Relaxed structures from a DFT study of these cases:
- a Ge dangling bond (backed by two Si and one Ge) with added H near the interface of SiO2 on relaxed Si0.75Ge0.25(001)
- a Ge dangling bond (backed by two Si and one Ge) near the interface of SiO2 on relaxed Si0.75Ge0.25(001)

They can include metastable forms and reference structures, such as a clean host or a free molecule. Learned potentials proposed many of the starting structures, and made any amorphous part.

A periodic cell (Ge24H5O72Si112, charge +1), relaxed in r2SCAN:
213
Lattice="10.9898 0 0 0 10.9898 0 0.0872 0.6446 30.3031" pbc="T T T"
H 2.75 8.357 0.029
O 10.67 5.245 0.135
O 10.92 0.38 0.3
O 5.287 9.147 0.43
O 3.521 10.982 0.359
Ge 6.618 1.218 0.526
Ge 1.739 7.33 0.519
Si 4.699 4.711 0.689
Si 6.573 6.277 0.698
Si 0.953 1.557 0.809
Si 9.869 10.2 0.768
Si 9.516 4.377 0.873
Si 5.783 8.244 1.706
Si 2.746 0.435 1.766
Si 5.608 2.918 1.923
Si 2.883 5.71 1.867
Si 0.125 8.507 1.902
Si 8.21 0.216 2.037
Si 10.819 2.973 2.183
Si 8.218 5.682 2.235
Si 4.159 1.622 3.248
Si 1.452 4.344 3.24
Si 4.221 7.113 3.21
Si 1.547 9.861 3.193
Si 9.701 7.161 3.304
Si 6.953 9.675 3.262
Si 6.952 4.167 3.442
Si 9.529 1.555 3.478
Ge 5.515 0.13 4.587
Si 2.794 2.972 4.634
Ge 0.063 5.696 4.649
Ge 5.535 5.67 4.648
Si 2.884 8.511 4.584
Ge 0.072 0.141 4.653
Si 8.352 8.461 4.71
Si 8.281 2.916 4.876
Si 4.179 4.267 6.047
Ge 1.453 7.174 5.981
Ge 6.875 1.495 6.128
Ge 1.453 1.574 6.056
Si 9.683 4.333 6.116
Ge 6.965 7.054 6.068
Si 4.174 9.804 6.062
Si 9.691 9.789 6.111
Si 3.029 5.91 7.231
Si 2.816 0.168 7.446
Si 10.993 2.888 7.433
Si 5.576 8.473 7.42
Si 5.509 2.921 7.48
Si 8.309 5.668 7.481
Si 0.061 8.436 7.482
Si 8.31 11.137 7.476
H 1.971 5.176 8.182
Si 9.64 1.543 8.831
Si 4.146 1.55 8.822
Si 6.936 4.27 8.811
Si 4.231 7.131 8.821
Si 9.653 7.057 8.822
Si 1.451 9.793 8.822
Si 6.942 9.786 8.82
Si 1.209 4.061 9.042
Si 2.835 2.896 10.242
Si 8.303 2.923 10.195
Ge 5.531 5.65 10.177
Si 2.812 8.432 10.193
Si 8.286 8.43 10.182
Ge 0.046 11.152 10.211
Ge 5.542 11.158 10.202
Ge 10.938 5.647 10.272
Ge 6.944 1.578 11.63
Si 4.149 4.301 11.599
Ge 1.447 7.019 11.599
Ge 6.912 7.062 11.598
Si 4.169 9.775 11.594
Si 9.627 9.769 11.569
Ge 1.435 1.571 11.658
Si 9.594 4.244 11.66
Si 10.97 8.383 12.902
Si 5.546 3 12.974
Si 11.024 2.956 13.038
Si 2.782 5.6 13.008
Si 8.251 5.647 12.977
Si 5.501 8.414 12.99
Si 8.328 11.144 12.983
Si 2.857 11.156 12.975
Si 1.37 9.766 14.159
Si 4.249 1.587 14.312
Si 4.081 7.039 14.326
Si 9.651 6.971 14.3
Si 6.966 9.733 14.301
Si 9.648 1.579 14.355
Si 6.856 4.397 14.391
Si 1.435 4.261 14.453
Si 8.28 3.013 15.649
Si 2.641 8.408 15.58
Si 8.334 8.366 15.659
Ge 0.071 11.125 15.65
Ge 5.674 11.164 15.671
Si 2.823 2.815 15.76
Ge 0.054 5.713 15.829
Ge 5.454 5.804 15.817
Ge 3.745 10.136 16.718
Si 2.005 0.809 16.855
Si 10.111 9.329 16.866
Si 7.104 1.572 17.021
Si 0.875 7.691 16.982
Si 4.19 4.228 17.1
Ge 9.74 4.128 17.2
Si 6.883 7.246 17.157
H 10.75 3.061 17.637
O 8.357 0.952 17.91
O 7.52 6.108 18.12
O 3.247 5.066 18.194
O 6.311 8.395 18.19
H 3.939 9.734 18.168
Si 5.458 2.614 18.292
O 9.718 9.754 18.414
O 1.831 0.663 18.515
O 1.108 7.587 18.626
O 4.327 1.491 18.695
Si 8.722 5.416 18.947
Si 8.828 10.932 19.083
O 0.843 5.103 19.322
Si 2.883 1.5 19.43
O 2.216 2.95 19.384
Si 2.337 4.526 19.428
O 9.743 6.589 19.441
O 6.09 3.124 19.691
Si 0.354 6.607 19.674
Si 6.447 9.063 19.666
O 7.46 10.314 19.686
O 9.707 0.711 20.216
O 4.991 9.585 20.18
O 8.067 4.732 20.266
Si 6.613 4.205 20.756
O 5.521 5.394 20.83
O 6.984 7.99 20.77
O 3.122 1.059 20.95
O 2.95 4.91 20.86
O 3.781 7.375 20.868
O 0.748 6.928 21.198
Si 4.099 5.885 21.405
Si 4.176 8.853 21.387
Si 10.246 11.297 21.697
O 2.852 9.643 21.84
O 9.923 9.723 21.845
O 0.841 0.473 21.965
Si 2.424 11.187 22.121
O 6.763 3.453 22.163
Si 6.724 8.024 22.378
O 5.248 8.675 22.614
O 9.435 1.132 22.82
Si 0.425 6.642 22.753
O 6.844 6.524 22.942
O 4.041 5.853 23.013
O 10.915 5.143 23.114
O 10.105 7.488 23.13
O 7.818 8.911 23.152
Si 9.427 8.928 23.152
O 2.98 0.585 23.584
O 1.741 6.981 23.639
O 4.986 2.23 23.745
Si 6.342 3.089 23.676
Si 9.056 1.833 24.226
Si 3.096 6.322 24.243
O 7.49 2.16 24.296
O 9.915 3.17 24.375
Si 10.032 4.761 24.424
Si 7.034 5.864 24.409
O 6.189 4.483 24.494
O 8.59 5.479 24.547
O 9.912 9.582 24.511
Si 3.93 1.382 24.623
O 2.786 5.022 25.133
O 3.886 7.4 25.154
O 3.011 2.428 25.436
O 9.365 0.913 25.511
O 6.489 6.94 25.504
O 4.659 11.417 25.722
O 10.837 5.185 25.756
Si 10.071 10.494 25.793
O 0.671 10.675 26.018
Si 3.153 3.852 26.167
Si 5.122 7.513 26.2
O 5.22 9.051 26.699
O 4.604 4.035 26.857
Si 4.497 10.465 27.034
O 9.413 9.79 27.099
Si 10.574 5.137 27.337
O 2.915 10.268 27.314
O 2.153 3.894 27.41
Si 1.434 10.863 27.428
O 4.857 6.585 27.502
O 9.081 5.669 27.69
O 1.353 1.426 27.812
O 10.703 3.619 27.938
Si 5.139 5.061 27.98
O 0.667 6.154 28.011
O 6.71 4.707 28.112
Si 1.168 2.955 28.247
O 5.086 11.1 28.428
O 0.623 10.001 28.537
Si 10.054 9.519 28.553
Si 7.952 5.443 28.817
O 10.084 7.978 28.999
O 4.441 4.9 29.438
Si 0.321 6.97 29.368
O 7.38 6.824 29.494
H 7.434 2.407 29.613
O 9.236 10.332 29.687
O 1.533 3.057 29.814
O 8.574 4.501 30.002
Si 5.08 11.24 30.059

A periodic cell (Ge24H5O72Si112, charge -1), relaxed in r2SCAN:
213
Lattice="10.9898 0 0 0 10.9898 0 0.0872 0.6446 30.3031" pbc="T T T"
H 2.726 8.337 0.027
O 10.64 5.231 0.111
O 10.919 0.367 0.296
O 5.305 9.12 0.409
O 3.506 10.936 0.38
Ge 6.599 1.21 0.539
Ge 1.726 7.312 0.548
Si 4.694 4.702 0.71
Si 6.572 6.263 0.728
Si 0.961 1.528 0.835
Si 9.866 10.192 0.787
Si 9.511 4.358 0.892
Si 5.767 8.234 1.723
Si 2.738 0.391 1.804
Si 5.593 2.904 1.944
Si 2.875 5.693 1.889
Si 0.108 8.492 1.925
Si 8.197 0.207 2.042
Si 10.83 2.963 2.188
Si 8.215 5.657 2.256
Si 4.208 7.109 3.222
Si 1.532 9.822 3.236
Si 4.145 1.606 3.271
Si 1.452 4.329 3.273
Si 9.689 7.144 3.328
Si 6.938 9.668 3.276
Si 9.518 1.55 3.469
Si 6.927 4.161 3.47
Ge 0.048 0.14 4.649
Ge 5.505 0.117 4.618
Si 2.859 8.453 4.638
Si 2.799 2.959 4.669
Ge 5.487 5.65 4.673
Ge 0.059 5.694 4.68
Si 8.334 8.449 4.728
Si 8.281 2.909 4.88
Ge 6.899 1.481 6.142
Ge 1.422 1.563 6.057
Si 4.136 4.29 6.104
Si 9.684 4.314 6.134
Ge 6.94 7.037 6.075
Ge 1.467 7.096 6.076
Si 4.168 9.763 6.08
Si 9.682 9.785 6.115
Si 5.564 2.956 7.444
Si 5.554 8.435 7.448
Si 2.786 11.119 7.416
Si 0.057 2.935 7.468
Si 2.804 5.673 7.464
Si 8.316 5.677 7.482
Si 0.05 8.432 7.479
Si 8.318 11.123 7.498
H 2.936 2.797 7.72
Si 3.929 1.79 8.623
Si 9.661 1.572 8.815
Si 1.459 4.269 8.805
Si 6.957 4.277 8.816
Si 4.16 7.075 8.795
Si 9.643 7.078 8.832
Si 1.452 9.777 8.826
Si 6.905 9.797 8.834
Ge 5.44 0.268 10.066
Si 8.318 2.926 10.198
Ge 11.008 5.639 10.156
Ge 5.52 5.657 10.166
Si 2.83 8.434 10.201
Si 8.274 8.451 10.171
Ge 0.06 11.173 10.201
Si 2.784 2.989 10.26
Si 4.207 9.815 11.547
Ge 1.453 1.599 11.649
Ge 6.914 1.558 11.574
Si 4.159 4.309 11.613
Si 9.65 4.276 11.596
Ge 1.432 7.024 11.569
Ge 6.913 7.069 11.582
Si 9.63 9.786 11.551
Si 8.282 5.653 12.932
Si 10.976 8.397 12.881
Si 2.874 11.163 12.944
Si 5.567 2.999 12.955
Si 11.026 2.973 13.016
Si 2.785 5.627 12.992
Si 5.5 8.435 12.963
Si 8.318 11.164 12.951
Si 1.384 9.779 14.134
Si 4.256 1.6 14.291
Si 9.646 1.593 14.324
Si 9.655 6.986 14.276
Si 4.085 7.062 14.308
Si 6.971 9.743 14.277
Si 1.444 4.276 14.43
Si 6.88 4.404 14.354
Si 8.283 3.018 15.63
Si 2.648 8.423 15.568
Si 8.339 8.378 15.641
Ge 0.078 11.142 15.622
Si 2.826 2.829 15.743
Ge 5.679 11.172 15.652
Ge 0.063 5.73 15.806
Ge 5.467 5.814 15.785
Ge 3.747 10.152 16.705
Si 2.006 0.824 16.838
Si 10.12 9.343 16.839
Si 7.105 1.58 17.001
Si 0.88 7.704 16.965
Si 4.201 4.239 17.074
Si 6.889 7.252 17.134
Ge 9.744 4.143 17.171
H 10.751 3.086 17.645
O 8.348 0.97 17.923
O 7.522 6.131 18.128
O 3.272 5.066 18.202
O 6.312 8.4 18.183
H 3.933 9.756 18.159
Si 5.464 2.627 18.264
O 9.728 9.765 18.398
O 1.834 0.677 18.51
O 1.107 7.599 18.623
O 4.336 1.506 18.694
Si 8.73 5.418 18.925
Si 8.835 10.935 19.066
O 0.859 5.111 19.324
Si 2.891 1.506 19.416
O 2.22 2.956 19.41
Si 2.352 4.531 19.422
O 9.748 6.585 19.451
O 6.082 3.138 19.678
Si 0.36 6.613 19.662
Si 6.458 9.062 19.652
O 7.481 10.305 19.695
O 9.717 0.706 20.212
O 5.008 9.591 20.186
O 8.073 4.735 20.254
Si 6.619 4.21 20.736
O 5.531 5.402 20.841
O 6.985 7.985 20.763
O 3.134 1.057 20.94
O 2.957 4.918 20.864
O 3.789 7.381 20.876
O 0.751 6.93 21.195
Si 4.106 5.889 21.407
Si 4.191 8.859 21.386
Si 10.26 11.295 21.687
O 2.867 9.648 21.848
O 9.949 9.719 21.848
O 0.854 0.478 21.966
O 6.77 3.453 22.148
Si 2.439 11.194 22.113
Si 6.734 8.024 22.367
O 5.26 8.676 22.617
Si 0.434 6.644 22.748
O 9.446 1.125 22.814
O 6.861 6.529 22.942
O 4.047 5.854 23.018
O 10.928 5.148 23.127
O 10.114 7.489 23.136
O 7.828 8.916 23.137
Si 9.437 8.929 23.15
O 2.99 0.596 23.58
O 1.749 6.988 23.637
O 4.998 2.231 23.739
Si 6.351 3.091 23.66
Si 9.064 1.832 24.216
Si 3.101 6.326 24.246
O 7.498 2.159 24.279
O 9.919 3.171 24.358
Si 10.042 4.761 24.434
Si 7.043 5.867 24.408
O 6.202 4.483 24.483
O 9.901 9.581 24.516
Si 3.939 1.39 24.623
O 8.599 5.482 24.55
O 2.782 5.031 25.141
O 3.893 7.404 25.154
O 3.024 2.444 25.427
O 9.368 0.917 25.503
O 6.494 6.942 25.499
O 4.665 11.426 25.725
O 10.838 5.165 25.773
Si 10.07 10.496 25.797
O 0.671 10.674 26.006
Si 3.158 3.861 26.176
Si 5.129 7.517 26.204
O 5.231 9.059 26.687
O 4.612 4.052 26.854
Si 4.499 10.468 27.039
O 9.412 9.802 27.103
O 2.913 10.251 27.28
O 2.164 3.885 27.421
Si 10.579 5.124 27.362
Si 1.438 10.857 27.418
O 4.864 6.591 27.502
O 9.083 5.647 27.704
O 1.372 1.423 27.785
O 10.72 3.603 27.953
Si 5.146 5.067 27.995
O 0.674 6.146 28.014
O 6.716 4.709 28.104
Si 1.185 2.94 28.266
O 5.065 11.097 28.435
O 0.627 10.001 28.523
Si 10.058 9.518 28.56
Si 7.954 5.431 28.841
O 10.092 7.971 28.969
O 4.444 4.902 29.441
Si 0.323 6.965 29.378
O 7.378 6.811 29.508
H 7.394 2.384 29.604
O 9.242 10.325 29.69
O 1.561 3.014 29.824
O 8.567 4.475 30.012
Si 5.07 11.223 30.082

A periodic cell (Ge24H5O72Si112, charge -1), relaxed in r2SCAN:
213
Lattice="10.9898 0 0 0 10.9898 0 0.0872 0.6446 30.3031" pbc="T T T"
H 2.734 8.343 0.029
O 10.657 5.224 0.103
O 10.921 0.375 0.295
O 5.292 9.128 0.423
O 3.512 10.96 0.366
Ge 6.614 1.214 0.547
Ge 1.732 7.321 0.553
Si 4.699 4.706 0.707
Si 6.572 6.271 0.719
Si 0.959 1.541 0.83
Si 9.871 10.201 0.792
Si 9.516 4.367 0.884
Si 5.773 8.236 1.725
Si 2.745 0.411 1.792
Si 5.605 2.914 1.944
Si 2.878 5.695 1.887
Si 0.118 8.508 1.931
Si 8.211 0.215 2.058
Si 10.826 2.969 2.189
Si 8.222 5.674 2.243
Si 4.215 7.104 3.227
Si 1.548 9.845 3.235
Si 4.154 1.612 3.264
Si 1.447 4.336 3.27
Si 9.694 7.154 3.323
Si 6.946 9.671 3.274
Si 9.535 1.556 3.496
Si 6.958 4.163 3.462
Ge 5.512 0.124 4.607
Si 2.864 8.466 4.629
Ge 0.086 0.159 4.685
Si 2.798 2.958 4.658
Ge 0.047 5.693 4.674
Ge 5.523 5.65 4.664
Si 8.344 8.459 4.726
Si 8.298 2.924 4.899
Ge 1.461 7.105 6.043
Ge 6.883 1.498 6.136
Ge 1.424 1.624 6.11
Si 4.143 4.297 6.067
Ge 6.947 7.051 6.073
Si 4.165 9.788 6.07
Si 9.689 9.798 6.118
Si 9.716 4.307 6.161
Si 2.804 0.164 7.433
Si 2.835 5.707 7.396
Si 5.551 8.453 7.44
Si 8.34 0.178 7.494
Si 5.494 2.921 7.466
Si 8.304 5.664 7.466
Si 0.049 8.428 7.477
Si 0.162 3.066 7.572
Si 4.154 1.518 8.814
Si 9.705 1.616 8.789
Si 6.933 4.266 8.8
Si 4.169 7.076 8.772
Si 9.612 7.077 8.818
Si 1.445 9.789 8.818
Si 6.945 9.792 8.803
Si 1.653 4.505 9.03
H 2.546 5.427 10.04
Ge 5.51 5.646 10.147
Si 2.849 2.868 10.191
Si 8.313 2.92 10.171
Ge 10.924 5.67 10.205
Si 2.805 8.411 10.176
Si 8.266 8.444 10.172
Ge 5.548 11.144 10.187
Ge 0.036 11.167 10.186
Si 9.618 9.783 11.549
Ge 1.452 1.576 11.614
Ge 6.941 1.586 11.608
Si 4.135 4.28 11.555
Si 9.605 4.266 11.609
Ge 1.403 7.028 11.573
Ge 6.898 7.053 11.571
Si 4.156 9.77 11.57
Si 8.257 5.649 12.946
Si 10.959 8.407 12.889
Si 0.039 2.965 12.991
Si 5.546 3.016 12.951
Si 2.767 5.6 12.954
Si 5.49 8.409 12.966
Si 2.851 11.162 12.953
Si 8.319 11.152 12.96
Si 1.363 9.779 14.145
Si 4.252 1.596 14.287
Si 9.653 1.591 14.318
Si 4.062 7.031 14.294
Si 9.64 6.986 14.275
Si 6.957 9.734 14.276
Si 1.434 4.269 14.419
Si 6.862 4.4 14.367
Si 8.281 3.012 15.624
Si 2.634 8.408 15.556
Si 8.325 8.372 15.644
Ge 0.068 11.143 15.636
Si 2.816 2.821 15.737
Ge 5.666 11.164 15.651
Ge 0.05 5.723 15.796
Ge 5.448 5.808 15.788
Ge 3.736 10.135 16.7
Si 2.002 0.815 16.84
Si 10.109 9.337 16.842
Si 7.102 1.573 16.995
Si 0.869 7.694 16.959
Si 4.186 4.231 17.073
Si 6.873 7.249 17.134
Ge 9.736 4.138 17.166
H 10.744 3.084 17.644
O 8.339 0.963 17.926
O 7.509 6.126 18.125
O 3.257 5.053 18.203
O 6.3 8.397 18.184
H 3.921 9.735 18.154
Si 5.458 2.623 18.257
O 9.719 9.758 18.402
O 1.834 0.669 18.512
O 1.101 7.585 18.616
O 4.333 1.5 18.689
Si 8.719 5.413 18.919
Si 8.828 10.929 19.07
O 0.846 5.099 19.331
Si 2.891 1.498 19.418
O 2.215 2.946 19.422
Si 2.341 4.521 19.427
O 9.739 6.58 19.444
O 6.077 3.133 19.671
Si 0.35 6.604 19.659
Si 6.448 9.059 19.652
O 7.473 10.3 19.699
O 9.709 0.701 20.216
O 5 9.589 20.188
O 8.066 4.731 20.25
Si 6.613 4.204 20.732
O 5.523 5.394 20.838
O 6.976 7.979 20.76
O 3.142 1.045 20.94
O 2.947 4.916 20.867
O 3.783 7.377 20.872
O 0.739 6.929 21.191
Si 4.1 5.885 21.404
Si 4.184 8.853 21.386
Si 10.26 11.297 21.69
O 2.86 9.64 21.852
O 9.951 9.722 21.861
O 0.855 0.481 21.959
O 6.764 3.447 22.144
Si 2.438 11.19 22.113
Si 6.728 8.019 22.364
O 5.253 8.669 22.616
Si 0.425 6.64 22.743
O 9.454 1.133 22.819
O 6.858 6.524 22.94
O 4.046 5.855 23.015
O 10.915 5.144 23.12
O 10.11 7.488 23.139
O 7.822 8.914 23.13
Si 9.43 8.927 23.155
O 2.989 0.591 23.581
O 1.743 6.978 23.631
O 4.999 2.222 23.738
Si 6.35 3.087 23.657
Si 9.068 1.834 24.222
Si 3.096 6.322 24.242
O 7.502 2.162 24.279
O 9.923 3.173 24.378
Si 10.037 4.764 24.434
Si 7.036 5.863 24.406
O 6.194 4.479 24.479
O 9.881 9.572 24.53
Si 3.94 1.384 24.623
O 8.591 5.477 24.552
O 2.785 5.024 25.135
O 3.882 7.402 25.153
O 3.025 2.438 25.428
O 9.367 0.915 25.508
O 6.483 6.939 25.495
O 4.667 11.422 25.726
O 10.838 5.186 25.766
Si 10.063 10.492 25.805
O 0.666 10.663 26.009
Si 3.16 3.858 26.174
Si 5.119 7.514 26.201
O 5.219 9.054 26.69
O 4.612 4.046 26.854
Si 4.498 10.469 27.043
O 9.407 9.805 27.116
O 2.912 10.269 27.292
O 2.162 3.888 27.415
Si 10.58 5.144 27.355
Si 1.431 10.863 27.42
O 4.855 6.587 27.499
O 9.084 5.667 27.697
O 1.347 1.431 27.777
O 10.715 3.623 27.945
Si 5.147 5.065 27.991
O 0.677 6.165 28.008
O 6.72 4.716 28.096
Si 1.175 2.95 28.258
O 5.077 11.095 28.436
O 0.625 10.007 28.53
Si 10.056 9.524 28.571
Si 7.955 5.443 28.832
O 10.092 7.977 28.985
O 4.45 4.898 29.441
Si 0.33 6.972 29.38
O 7.373 6.821 29.498
H 7.411 2.385 29.612
O 9.24 10.331 29.701
O 1.551 3.025 29.817
O 8.569 4.489 30.004
Si 5.078 11.231 30.082

A periodic cell (Ge24H5O72Si112, charge -1), relaxed in r2SCAN:
213
Lattice="10.9898 0 0 0 10.9898 0 0.0872 0.6446 30.3031" pbc="T T T"
H 2.729 8.331 0.02
O 10.633 5.234 0.118
O 10.92 0.367 0.291
O 5.289 9.116 0.424
O 3.507 10.946 0.376
Ge 6.608 1.202 0.544
Ge 1.729 7.309 0.545
Si 4.696 4.699 0.702
Si 6.574 6.259 0.721
Si 0.959 1.528 0.834
Si 9.87 10.189 0.78
Si 9.507 4.355 0.894
Si 5.774 8.224 1.724
Si 2.739 0.392 1.801
Si 5.593 2.902 1.936
Si 2.881 5.688 1.885
Si 0.112 8.493 1.921
Si 8.209 0.2 2.048
Si 10.829 2.96 2.192
Si 8.21 5.656 2.256
Si 4.217 7.091 3.233
Si 1.543 9.817 3.236
Si 4.15 1.602 3.265
Si 1.456 4.327 3.266
Si 9.693 7.142 3.32
Si 6.947 9.66 3.272
Si 9.531 1.541 3.485
Si 6.929 4.149 3.465
Ge 5.509 0.112 4.602
Si 2.864 8.445 4.639
Ge 0.073 0.131 4.672
Si 2.806 2.959 4.664
Ge 5.511 5.64 4.687
Ge 0.066 5.692 4.665
Si 8.342 8.444 4.726
Si 8.275 2.9 4.88
Ge 6.874 1.482 6.138
Ge 1.439 1.578 6.077
Si 4.134 4.29 6.105
Si 9.688 4.312 6.105
Ge 6.948 7.042 6.085
Ge 1.472 7.084 6.072
Si 4.167 9.778 6.067
Si 9.687 9.778 6.12
Si 5.529 8.431 7.442
Si 2.818 11.144 7.443
Si 5.507 2.916 7.479
Si 0.05 2.953 7.463
Si 2.804 5.665 7.474
Si 8.331 5.662 7.467
Si 0.062 8.425 7.484
Si 8.318 11.133 7.49
Si 4.154 1.527 8.824
Si 9.674 1.562 8.812
Si 6.982 4.25 8.792
Si 1.44 4.282 8.818
Si 4.174 7.051 8.809
Si 9.658 7.056 8.832
Si 1.461 9.779 8.831
Si 6.929 9.765 8.809
Si 2.79 2.893 10.144
Ge 5.606 5.659 10.124
Si 8.328 2.911 10.189
Ge 0.029 5.637 10.197
Si 2.825 8.409 10.198
Si 8.29 8.438 10.176
Ge 0.053 11.157 10.2
Ge 5.561 11.156 10.201
H 2.982 5.512 10.453
Si 3.939 4.511 11.368
Ge 1.454 1.59 11.618
Ge 6.92 1.622 11.635
Si 9.64 4.271 11.603
Ge 1.429 7.033 11.601
Ge 6.933 7.062 11.587
Si 4.168 9.782 11.58
Si 9.614 9.796 11.557
Si 5.452 3.11 12.841
Si 10.949 8.414 12.883
Si 0.047 2.972 13.008
Si 2.747 5.63 13.045
Si 8.277 5.646 12.951
Si 5.497 8.41 12.972
Si 2.865 11.183 12.957
Si 8.312 11.169 12.959
Si 1.369 9.788 14.135
Si 4.271 1.648 14.255
Si 9.65 1.599 14.324
Si 6.837 4.381 14.321
Si 9.644 6.993 14.284
Si 4.076 7.052 14.334
Si 6.958 9.745 14.278
Si 1.421 4.276 14.462
Si 8.265 3.027 15.612
Si 2.64 8.433 15.569
Si 8.326 8.383 15.647
Ge 0.075 11.151 15.632
Ge 5.662 11.192 15.63
Si 2.827 2.83 15.741
Ge 11.028 5.734 15.821
Ge 5.476 5.807 15.789
Ge 3.743 10.164 16.698
Si 2.008 0.832 16.841
Si 10.113 9.348 16.839
Si 7.101 1.58 16.987
Si 0.872 7.708 16.965
Si 4.199 4.239 17.073
Si 6.882 7.256 17.143
Ge 9.716 4.146 17.173
H 10.732 3.095 17.64
O 8.341 0.968 17.914
O 3.274 5.065 18.207
O 7.515 6.146 18.151
O 6.299 8.406 18.188
H 3.941 9.764 18.151
Si 5.465 2.629 18.258
O 9.721 9.766 18.399
O 1.836 0.682 18.513
O 1.104 7.605 18.623
O 4.341 1.51 18.704
Si 8.723 5.423 18.935
Si 8.829 10.939 19.062
O 0.859 5.114 19.325
Si 2.894 1.509 19.42
O 2.222 2.959 19.422
Si 2.352 4.534 19.426
O 9.748 6.586 19.458
O 6.096 3.145 19.666
Si 0.36 6.616 19.662
Si 6.451 9.07 19.654
O 7.476 10.312 19.697
O 9.713 0.711 20.208
O 5.003 9.599 20.195
O 8.074 4.745 20.272
Si 6.62 4.209 20.737
O 5.528 5.397 20.848
O 6.982 7.994 20.766
O 3.132 1.055 20.945
O 2.951 4.926 20.869
O 3.794 7.384 20.883
O 0.755 6.935 21.195
Si 4.106 5.89 21.411
Si 4.19 8.862 21.393
Si 10.256 11.296 21.68
O 9.944 9.719 21.841
O 2.864 9.646 21.857
O 0.849 0.476 21.967
O 6.764 3.442 22.145
Si 2.434 11.194 22.116
Si 6.733 8.03 22.37
O 5.26 8.681 22.625
Si 0.436 6.648 22.746
O 9.441 1.123 22.811
O 6.861 6.533 22.942
O 4.047 5.856 23.023
O 10.931 5.152 23.127
O 10.115 7.492 23.136
O 7.829 8.918 23.144
Si 9.438 8.932 23.147
O 2.984 0.596 23.584
O 1.748 6.992 23.64
O 4.995 2.23 23.745
Si 6.35 3.088 23.659
Si 9.063 1.831 24.211
Si 3.099 6.328 24.248
O 7.496 2.155 24.281
O 9.914 3.173 24.349
Si 10.042 4.762 24.43
Si 7.045 5.867 24.405
O 6.206 4.482 24.48
O 9.914 9.588 24.509
Si 3.934 1.389 24.625
O 8.602 5.487 24.55
O 2.777 5.033 25.143
O 3.891 7.403 25.16
O 3.019 2.444 25.429
O 9.375 0.921 25.501
O 6.494 6.938 25.5
O 4.66 11.427 25.731
O 10.839 5.157 25.773
Si 10.077 10.5 25.792
O 0.677 10.68 26.01
Si 3.157 3.863 26.175
Si 5.131 7.516 26.204
O 5.236 9.058 26.688
O 4.612 4.055 26.847
Si 4.5 10.464 27.041
O 9.418 9.802 27.097
O 2.917 10.242 27.289
O 2.168 3.886 27.425
Si 10.581 5.114 27.36
Si 1.444 10.855 27.422
O 4.869 6.593 27.506
O 9.085 5.636 27.704
O 1.387 1.419 27.796
O 10.723 3.594 27.953
Si 5.146 5.066 27.99
O 0.673 6.136 28.02
O 6.715 4.702 28.108
Si 1.191 2.939 28.268
O 5.07 11.09 28.439
O 0.629 9.999 28.524
Si 10.06 9.516 28.554
Si 7.955 5.424 28.839
O 10.093 7.969 28.963
O 4.44 4.899 29.436
Si 0.32 6.96 29.379
O 7.384 6.806 29.505
H 7.404 2.37 29.607
O 9.243 10.322 29.686
O 1.561 3.019 29.829
O 8.566 4.469 30.014
Si 5.072 11.219 30.085
